Relaxed structures: Fm-3m Na2S(111) on P63/mmc MoSe2(0001)

4 cells of Na2S(111) on 7 of MoSe2(0001), with [1-10] along [5-4-10]; the film is strained by −4.4% and −4.4% in the plane and +3.0% along its normal. The learned potential PET-MAD placed the film on the substrate, for up to three pairs of terminations. DFT then relaxed up to 6 Å on each side of the interface, with the rest of the substrate held and the rest of the film rigid, and the same atoms of each slab alone.

The interface (28 Mo, 40 Na, 20 S and 56 Se atoms), relaxed in r2SCAN+rVV10:
144
Lattice="-1.655 8.5995 0 -6.6199 -5.733 0 0 0 57.6" pbc="T T F"
Se -6.615 -1.911 7.214
Se -3.305 -1.911 7.214
Se -4.96 0.955 7.214
Se -1.65 0.955 7.214
Se -6.615 3.822 7.214
Se -3.305 3.822 7.214
Se -1.65 6.688 7.214
Mo -6.617 -3.823 8.869
Mo -4.962 -0.956 8.869
Mo -1.652 -0.956 8.869
Mo -6.617 1.91 8.869
Mo -3.307 1.91 8.869
Mo -4.962 4.777 8.869
Mo -1.652 4.777 8.869
Se -6.617 -1.912 10.518
Se -3.307 -1.912 10.518
Se -4.962 0.954 10.518
Se -1.653 0.954 10.518
Se -6.617 3.821 10.518
Se -3.308 3.821 10.518
Se -1.653 6.687 10.518
Se -6.62 -3.822 13.803
Se -4.965 -0.955 13.803
Se -1.655 -0.956 13.803
Se -6.62 1.911 13.803
Se -3.31 1.911 13.803
Se -4.965 4.777 13.803
Se -1.655 4.777 13.803
Mo -6.62 -1.911 15.462
Mo -3.31 -1.911 15.462
Mo -4.965 0.956 15.462
Mo -1.655 0.955 15.462
Mo -6.62 3.822 15.462
Mo -3.31 3.822 15.462
Mo -1.655 6.689 15.462
Se -6.62 -3.822 17.121
Se -4.965 -0.955 17.121
Se -1.655 -0.956 17.121
Se -6.62 1.911 17.121
Se -3.31 1.911 17.121
Se -4.965 4.777 17.121
Se -1.655 4.777 17.121
Se -6.62 -1.911 20.365
Se -3.31 -1.911 20.365
Se -4.965 0.956 20.365
Se -1.655 0.955 20.365
Se -6.62 3.822 20.365
Se -3.31 3.822 20.365
Se -1.655 6.689 20.365
Mo -6.62 -3.822 22.025
Mo -4.965 -0.955 22.025
Mo -1.655 -0.956 22.025
Mo -6.62 1.911 22.025
Mo -3.31 1.911 22.025
Mo -4.965 4.777 22.025
Mo -1.655 4.777 22.025
Se -6.62 -1.911 23.684
Se -3.31 -1.911 23.684
Se -4.965 0.956 23.684
Se -1.655 0.955 23.684
Se -6.62 3.822 23.684
Se -3.31 3.822 23.684
Se -1.655 6.689 23.684
Se -6.617 -3.826 26.915
Se -4.963 -0.956 26.924
Se -1.651 -0.96 26.921
Se -6.612 1.907 26.923
Se -3.308 1.903 26.923
Se -4.962 4.773 26.922
Se -1.651 4.773 26.921
Mo -6.616 -1.92 28.576
Mo -3.31 -1.913 28.577
Mo -4.962 0.95 28.586
Mo -1.648 0.952 28.575
Mo -6.621 3.819 28.575
Mo -3.306 3.812 28.577
Mo -1.648 6.686 28.577
Se -6.617 -3.827 30.239
Se -4.964 -0.968 30.245
Se -1.655 -0.961 30.227
Se -6.621 1.913 30.244
Se -3.297 1.908 30.242
Se -4.958 4.769 30.223
Se -1.652 4.779 30.226
Na -4.823 0.949 33.01
Na -4.004 -3.34 33.095
Na -0.669 -0.48 33.069
Na -1.512 3.796 33.081
S -3.163 -0.952 34.032
S -7.298 0.464 34.028
S -4 3.334 34.034
S -6.474 -3.831 34.068
Na -3.164 5.728 35.05
Na -5.642 -1.429 35.063
Na -2.349 1.427 35.064
Na -6.471 2.845 35.062
Na -6.474 -3.832 36.901
Na -3.163 -0.964 36.894
Na -7.304 0.466 36.893
Na -3.994 3.337 36.893
S -5.646 -1.441 37.91
S -2.339 1.425 37.911
S -6.475 2.855 37.911
S -3.165 5.724 37.905
Na -3.992 -3.353 38.916
Na -0.682 -0.486 38.916
Na -4.82 0.947 38.916
Na -1.51 3.813 38.916
Na -5.647 -1.442 40.76
Na -2.337 1.424 40.76
Na -6.474 2.857 40.76
Na -3.164 5.724 40.76
S -3.992 -3.353 41.764
S -0.682 -0.487 41.764
S -4.819 0.946 41.764
S -1.509 3.813 41.764
Na -6.475 -3.831 42.766
Na -3.165 -0.964 42.766
Na -7.302 0.469 42.766
Na -3.992 3.336 42.766
Na -3.992 -3.353 44.61
Na -0.682 -0.487 44.61
Na -4.819 0.946 44.61
Na -1.509 3.813 44.61
S -6.474 -3.831 45.614
S -3.164 -0.965 45.614
S -7.302 0.469 45.614
S -3.992 3.335 45.614
Na -5.649 -1.443 46.611
Na -2.339 1.423 46.611
Na -6.476 2.856 46.611
Na -3.166 5.723 46.611
Na -6.464 -3.829 48.431
Na -3.154 -0.962 48.431
Na -7.292 0.471 48.431
Na -3.982 3.338 48.431
S -5.636 -1.44 49.47
S -2.326 1.427 49.47
S -6.464 2.86 49.47
S -3.154 5.726 49.47
Na -3.985 -3.352 50.423
Na -0.675 -0.486 50.423
Na -4.813 0.947 50.423
Na -1.503 3.814 50.423

The strained slab of Fm-3m Na2S(111) alone (40 Na and 20 S atoms), relaxed in r2SCAN+rVV10:
60
Lattice="-1.655 8.5995 0 -6.6199 -5.733 0 0 0 30.72" pbc="T T F"
Na -3.992 -3.368 6.705
Na -0.68 -0.504 6.707
Na -4.819 0.936 6.707
Na -1.506 3.801 6.709
S -6.472 -3.846 7.665
S -3.163 -0.978 7.663
S -7.295 0.456 7.67
S -3.989 3.325 7.665
Na -5.644 -1.46 8.707
Na -2.333 1.408 8.705
Na -6.471 2.849 8.705
Na -3.162 5.713 8.7
Na -6.474 -3.833 10.516
Na -3.166 -0.971 10.512
Na -7.302 0.464 10.513
Na -3.993 3.333 10.512
S -5.644 -1.445 11.521
S -2.335 1.42 11.517
S -6.472 2.857 11.52
S -3.162 5.72 11.519
Na -3.991 -3.356 12.508
Na -0.681 -0.489 12.508
Na -4.818 0.944 12.508
Na -1.508 3.81 12.508
Na -5.645 -1.445 14.353
Na -2.335 1.421 14.353
Na -6.473 2.854 14.353
Na -3.163 5.721 14.353
S -3.99 -3.356 15.356
S -0.68 -0.49 15.356
S -4.818 0.944 15.356
S -1.508 3.81 15.356
Na -6.473 -3.833 16.358
Na -3.163 -0.967 16.358
Na -7.301 0.466 16.358
Na -3.991 3.333 16.358
Na -3.99 -3.356 18.202
Na -0.68 -0.49 18.202
Na -4.818 0.943 18.202
Na -1.508 3.81 18.202
S -6.473 -3.834 19.206
S -3.163 -0.968 19.206
S -7.3 0.466 19.206
S -3.99 3.332 19.206
Na -5.647 -1.446 20.203
Na -2.337 1.42 20.203
Na -6.474 2.853 20.203
Na -3.164 5.72 20.203
Na -6.463 -3.832 22.023
Na -3.153 -0.965 22.023
Na -7.29 0.468 22.023
Na -3.98 3.335 22.023
S -5.634 -1.443 23.062
S -2.325 1.424 23.062
S -6.462 2.857 23.062
S -3.152 5.723 23.062
Na -3.984 -3.355 24.015
Na -0.674 -0.489 24.015
Na -4.811 0.944 24.015
Na -1.501 3.811 24.015
